Relaxed structures from a DFT study of the aqueous cleavage of the Ga-As bond of GaCl2(H2O)-AsH2 (a cluster model of GaAs) by H3PO4; 3 further explicit waters

They can include metastable forms and fragments. Learned potentials proposed many of the starting structures.

The reactants' complex (1 As, 2 Cl, 1 Ga, 13 H, 8 O and 1 P atoms, singlet), relaxed in B3LYP-D4 in a continuum of water:
26
pbc="F F F"
O 1.465 0.351 -0.956
Ga 1.365 2.176 -0.247
Cl 1.626 1.873 1.986
Cl 3.333 2.978 -0.964
As -0.711 3.192 -0.975
O -2.124 0.116 0.771
P -2.124 -0.489 -0.657
O -0.804 -1.012 -1.111
O -3.167 -1.672 -0.744
O -2.757 0.617 -1.585
O 0.585 -2.627 0.674
O -0.345 -0.684 2.36
O 2.982 -1.405 0.235
H 2.118 -0.29 -0.52
H 0.589 -0.13 -1.02
H -0.805 4.138 0.211
H -0.045 4.209 -1.888
H -1.392 -0.226 1.44
H 0.055 -1.455 1.888
H -4.066 -1.47 -0.427
H -2.295 1.492 -1.537
H 0.331 -3.561 0.724
H 0.336 0.017 2.332
H 0.05 -2.23 -0.051
H 3.567 -1.888 -0.369
H 2.234 -2.021 0.427

The products' complex (1 As, 2 Cl, 1 Ga, 13 H, 8 O and 1 P atoms, singlet), relaxed in B3LYP-D4 in a continuum of water:
26
pbc="F F F"
O 2.575 -0.481 -0.604
Ga 1.326 -0.749 0.838
Cl 2.313 -0.088 2.67
Cl 0.728 -2.852 0.784
As -1.907 -0.664 3.391
O -0.892 -0.034 -1.91
P -0.659 1.07 -0.796
O -0.119 0.359 0.472
O -2.107 1.563 -0.462
O 0.18 2.209 -1.265
O 2.834 2.037 -0.917
O 1.32 -1.269 -2.808
O -3.697 -0.252 0.481
H 2.775 0.52 -0.752
H 2.208 -0.816 -1.474
H -2.364 -0.886 4.827
H -0.695 -1.572 3.52
H -0.076 -0.487 -2.262
H 1.656 -0.949 -3.661
H -2.748 0.861 -0.099
H 1.868 2.205 -1.085
H 3.295 2.301 -1.728
H 1.224 -2.231 -2.908
H -4.589 0.082 0.671
H -1.129 0.601 3.72
H -3.318 -0.478 1.357

An intermediate (1 As, 2 Cl, 1 Ga, 13 H, 8 O and 1 P atoms, singlet), relaxed in B3LYP-D4 in a continuum of water:
26
pbc="F F F"
O -0.951 2.088 1.335
Ga 1.828 0.053 -0.674
Cl 2.788 -1.333 -2.196
Cl 3.033 -0.247 1.221
As 1.385 2.349 -1.311
O -1.563 -1.467 -1.949
P -1.226 -0.886 -0.552
O -1.734 0.583 -0.539
O -2.043 -1.772 0.421
O 0.254 -0.958 -0.207
O -1.519 -1.571 2.879
O 0.001 -0.817 -3.861
O 0.376 0.379 3.004
H -0.276 2.659 0.929
H -0.455 1.523 1.979
H 2.763 2.504 -1.949
H 0.736 1.918 -2.623
H -0.948 -1.181 -2.726
H -1.41 1.194 0.241
H -1.821 -1.692 1.438
H -0.793 -0.904 2.983
H -1.162 -2.403 3.228
H -0.006 0.146 -3.987
H 0.901 -1.015 -3.532
H 0.622 0.703 3.885
H 1.22 0.148 2.565

An intermediate (1 As, 2 Cl, 1 Ga, 13 H, 8 O and 1 P atoms, singlet), relaxed in B3LYP-D4 in a continuum of water:
26
pbc="F F F"
O -2.502 1.593 0.912
Ga 1.963 -0.371 1.34
Cl 3.687 -1.173 0.184
Cl 2.311 -0.661 3.5
As 1.575 1.994 0.801
O -0.179 -2.317 -1.335
P -0.619 -1.346 -0.181
O -0.892 0.051 -0.659
O -1.886 -2.085 0.37
O 0.453 -1.391 0.939
O 0.51 0.987 -2.807
O 1.849 -1.379 -2.64
O -3.212 -0.728 2.117
H -1.864 1.118 0.323
H -1.958 2.198 1.44
H 0.333 2.55 1.415
H 2.672 2.885 1.29
H 2.551 -1.263 -1.975
H -0.061 0.711 -2.048
H -2.407 -1.579 1.091
H 1.481 -0.47 -2.789
H -0.077 0.995 -3.578
H 0.637 -1.998 -1.862
H 1.46 2.285 -0.658
H -2.829 -0.796 3.006
H -2.997 0.19 1.804

An intermediate (1 As, 2 Cl, 1 Ga, 13 H, 8 O and 1 P atoms, singlet), relaxed in B3LYP-D4 in a continuum of water:
26
pbc="F F F"
O -1.03 -1.447 -1.883
Ga 0.665 -2.223 -1.732
Cl 0.677 -3.515 0.063
Cl 1.133 -3.401 -3.551
As 2.27 -0.359 -1.49
O -0.967 0.93 -0.842
P -1.304 0.973 0.696
O -0.371 -0.062 1.421
O -1.201 2.367 1.198
O -2.749 0.396 0.896
O -3.002 -1.971 -0.106
O 1.322 3.349 1.584
O 1.923 0.791 2.247
H -2.313 -1.899 -0.817
H -1.343 -1.404 -2.801
H 3.692 -0.732 -1.77
H 1.995 0.771 -2.43
H -1 0.011 -1.278
H 0.548 0.265 1.725
H 2.305 0.273 -0.138
H -3.842 -2.112 -0.571
H -2.907 -0.544 0.521
H 0.376 3.094 1.449
H 1.313 3.99 2.311
H 1.828 1.767 2.087
H 1.98 0.692 3.21

A reactant or product on its own (2 Cl, 1 Ga, 4 H, 5 O and 1 P atoms, singlet), relaxed in B3LYP-D4 in a continuum of water:
13
pbc="F F F"
O -1.686 -0.585 1.714
P -0.361 -0.814 0.879
O -0.731 -1.463 -0.411
O 0.619 -1.663 1.787
O 0.384 0.524 0.732
Ga 0.835 1.493 -0.805
O 0.171 0.23 -2.14
Cl -0.243 3.382 -0.885
Cl 2.994 1.621 -1.032
H -0.277 -0.536 -1.643
H 0.302 -2.554 2.022
H -0.441 0.563 -2.821
H -1.566 -0.198 2.6
